Relaxed structures from a DFT study of F on C's site in a stack of monoclinic HfO2(001) between Ti3AlC(001) electrodes

They can include metastable forms and reference structures, such as a clean host or a free molecule. Learned potentials proposed many of the starting structures, and made any amorphous part.

A periodic cell (Al24C15FHf60O120Ti56, net moment 1.8 μB), relaxed in r2SCAN:
276
Lattice="11.465 0 0 0.1213 11.555 0 -0.1703 -0.0264 27.0617" pbc="T T T"
Al 5.326 0.054 0
Ti 2.663 6.112 0.026
Al 8.426 8.866 0.031
Al 11.049 0.061 0.051
Al 8.346 3.118 0.198
Al 5.514 5.835 0.204
Al 2.609 8.84 0.162
Ti 1.12 1.606 1.8
Ti 1.139 4.497 1.847
C 2.524 0.155 1.933
Ti 3.993 1.588 1.872
Ti 9.803 7.341 1.936
Ti 6.926 10.266 1.851
C 8.267 0.141 2.048
Ti 6.826 1.561 1.992
C 11.163 3.034 2.034
Ti 4.005 4.455 2.008
Ti 6.975 7.406 2.003
C 5.496 8.799 2.004
C 11.233 8.809 2.015
Ti 9.772 10.226 1.984
Ti 4.094 10.264 2.006
Ti 9.726 1.577 2.051
C 5.457 3.04 2.067
Ti 9.782 4.505 2.127
C 2.602 5.916 2.091
C 8.349 5.927 2.062
Ti 1.159 7.337 2.052
Ti 4.08 7.332 2.13
Ti 1.188 10.272 2.066
Ti 6.906 4.494 2.188
Al 2.481 3.035 3.834
Ti 2.598 0.228 4.047
Ti 8.189 0.095 4.132
Al 5.419 0.168 4.126
Al 11.139 0.171 4.083
Ti 5.407 2.948 4.142
Ti 11.311 3.067 4.142
Al 2.658 8.807 4.109
Al 8.367 8.818 4.129
Ti 11.163 8.752 4.113
Ti 5.598 8.903 4.122
Al 8.285 3.012 4.173
Ti 2.558 5.815 4.171
Al 5.474 5.867 4.203
Al 11.218 5.917 4.159
Ti 8.399 6 4.198
F 3.751 2.837 5.306
Ti 1.239 10.291 6.047
Ti 9.752 1.579 6.135
C 2.622 0.237 6.159
C 8.259 0.183 6.234
Ti 4.069 7.388 6.165
C 5.522 8.836 6.213
C 11.257 8.818 6.207
Ti 9.765 10.223 6.188
Ti 4.139 10.318 6.232
Ti 1.176 1.628 6.324
C 11.198 3.047 6.252
Ti 6.902 4.397 6.306
Ti 9.797 4.505 6.255
C 2.678 5.869 6.277
C 8.32 5.911 6.343
Ti 1.187 7.321 6.265
Ti 6.992 7.433 6.276
Ti 4.166 4.452 6.432
Ti 9.793 7.378 6.37
Ti 6.824 1.646 6.466
Ti 1.192 4.474 6.515
Ti 6.927 10.321 6.451
Ti 4.221 1.503 6.699
Al 2.645 8.909 8.045
Al 11.122 0.065 8.071
Al 5.486 5.99 8.085
Al 8.531 2.987 8.185
Ti 2.365 0.013 8.283
Al 2.743 3.116 8.346
Al 11.147 5.893 8.257
Ti 5.476 8.637 8.297
Ti 11.396 8.976 8.322
Ti 8.372 0.256 8.383
Ti 11.229 2.754 8.388
Ti 2.708 6.24 8.406
Al 5.395 0.029 8.525
Ti 8.34 5.661 8.488
Al 8.501 8.902 8.459
Ti 5.91 3.531 8.854
O 10.218 5.848 9.909
O 2.412 0.538 10.088
O 3.148 3.245 10.115
O 5.723 8.217 10.175
O 7.993 0.612 10.28
O 7.285 4.596 10.271
O 11.296 8.641 10.251
O 0.256 2.398 10.364
O 2.545 6.686 10.438
O 5.238 11.475 10.385
Hf 10.84 4.113 10.943
Hf 6.358 6.35 10.871
Hf 1.798 8.501 10.891
Hf 3.941 1.58 10.978
Hf 7.761 2.558 11.111
Hf 8.947 10.545 11.058
Hf 0.77 0.647 11.262
O 5.732 2.549 11.329
Hf 3.097 4.936 11.321
Hf 10.068 7.384 11.28
Hf 5.397 9.745 11.406
O 10.329 0.079 11.727
O 1.113 4.721 11.723
O 8.068 7.047 11.691
O 3.453 9.37 11.695
O 5.017 5.385 12.133
O 9.586 3.06 12.152
O 7.32 10.025 12.221
O 0.477 7.589 12.39
O 2.71 0.771 12.464
O 1.201 10.153 12.463
O 3.515 3.173 12.611
O 10.304 5.575 12.567
O 8.003 1.034 12.724
O 5.802 7.843 12.673
O 9.635 8.838 12.775
O 7.333 3.852 12.976
O 0.43 1.632 13.067
O 2.786 6.052 13.171
O 5.068 10.771 13.207
Hf 5.392 3.545 13.439
Hf 9.895 1.21 13.515
Hf 7.658 8.152 13.492
Hf 3.034 10.45 13.528
Hf 0.762 5.815 13.554
Hf 9.01 4.521 13.862
Hf 4.488 6.833 13.931
Hf 11.424 9.164 13.874
Hf 6.862 11.498 13.926
Hf 2.196 2.209 13.993
O 5.737 1.716 14.225
O 1.234 3.988 14.325
O 8.197 6.381 14.31
O 3.52 8.604 14.292
O 10.528 10.978 14.329
O 9.941 2.863 14.842
O 5.411 5.129 14.833
O 0.859 7.462 14.936
O 7.742 9.774 14.859
O 3.062 0.485 14.989
O 8.439 0.762 15.215
O 3.844 3.091 15.203
O 10.766 5.407 15.175
O 6.219 7.711 15.21
O 1.597 10.019 15.155
O 10.271 8.776 15.618
O 7.997 4.229 15.693
O 1.103 1.89 15.788
O 3.538 6.561 15.827
O 5.889 11.214 15.81
Hf 4.745 1.409 16.139
Hf 0.191 3.722 16.13
Hf 7.115 6.043 16.139
Hf 2.537 8.328 16.146
Hf 9.444 10.635 16.121
Hf 8.497 2.425 16.522
Hf 10.843 7.038 16.544
Hf 1.6 0.083 16.588
Hf 3.936 4.706 16.556
Hf 6.278 9.358 16.55
O 6.488 2.16 16.889
O 1.927 4.46 16.905
O 4.269 9.108 16.898
O 8.841 6.682 16.98
O 11.179 11.282 16.954
O 10.38 2.69 17.469
O 5.836 5.019 17.512
O 1.272 7.307 17.533
O 8.178 9.626 17.514
O 3.506 0.383 17.558
O 8.789 0.545 17.782
O 4.223 2.84 17.785
O 11.134 5.169 17.798
O 6.581 7.48 17.812
O 2.019 9.77 17.826
O 8.13 3.496 18.341
O 10.476 8.132 18.337
O 1.232 1.092 18.41
O 5.917 10.327 18.421
O 3.585 5.673 18.45
Hf 10.679 0.819 18.74
Hf 6.126 3.148 18.731
Hf 1.572 5.438 18.765
Hf 8.47 7.776 18.779
Hf 3.919 10.067 18.785
Hf 2.978 1.803 19.187
Hf 9.849 4.172 19.154
Hf 5.319 6.458 19.191
Hf 0.74 8.747 19.197
Hf 7.658 11.074 19.171
O 6.607 1.335 19.526
O 1.972 3.569 19.504
O 4.321 8.225 19.538
O 11.341 10.584 19.621
O 9.041 6.032 19.68
O 10.737 2.493 20.035
O 1.643 7.075 20.132
O 3.878 0.127 20.154
O 6.254 4.77 20.164
O 8.555 9.401 20.153
O 9.233 0.396 20.367
O 4.665 2.734 20.35
O 0.117 5.02 20.447
O 6.997 7.346 20.419
O 2.439 9.638 20.539
O 8.767 3.847 20.948
O 11.114 8.406 21
O 6.62 10.799 21.005
O 1.949 1.478 21.081
O 4.344 6.173 21.063
Hf 5.513 1.007 21.334
Hf 0.985 3.302 21.342
Hf 7.908 5.657 21.439
Hf 3.383 7.943 21.435
Hf 10.281 10.288 21.402
Hf 9.228 2.042 21.713
Hf 4.838 4.325 21.797
Hf 0.216 6.636 21.815
Hf 7.083 8.995 21.824
Hf 2.453 11.222 21.926
O 2.782 3.956 22.114
O 7.268 1.629 22.219
O 5.073 8.732 22.21
O 0.498 10.892 22.391
O 11.125 2.26 22.497
O 9.717 5.969 22.505
O 2.085 6.858 22.667
O 4.224 0.035 22.786
O 6.672 4.635 22.833
O 9.046 9.229 22.756
O 9.548 0.229 22.941
O 5.02 2.456 22.887
O 7.416 7.2 22.975
O 0.509 4.731 23.14
O 2.831 9.34 23.293
O 8.852 3.142 23.562
O 11.313 7.779 23.594
O 4.425 5.316 23.672
O 6.761 10.091 23.665
O 1.928 0.718 23.881
Hf 2.462 4.888 23.921
Hf -0.08 0.862 23.979
Hf 9.31 7.409 24.04
Hf 6.966 2.542 24.069
Hf 4.787 9.784 24.117
Hf 3.767 1.594 24.322
Hf 10.257 4.338 24.299
Hf 6.142 6.168 24.424
Hf 8.62 10.683 24.363
Hf 1.6 8.153 24.498
O 5.353 7.983 24.873
O 7.613 0.827 24.967
O 11.12 2.636 25.037
O 2.656 3.22 25.014
O 8.228 5.93 24.975
O 2.269 6.417 25.169
O 5.353 2.394 25.299
O 10.52 11.284 25.332
O 9.019 8.876 25.403
O 4.317 11.47 25.414
Al 2.454 3.06 26.943
Ti 10.917 3.057 26.946
Al 10.943 5.863 26.941
Ti 5.234 8.524 26.908
Ti 2.577 11.455 26.908
Ti 7.978 0.379 26.987
Ti 5.505 3.132 27.042
Ti 8.06 5.711 26.961
Ti 11.091 8.756 26.981
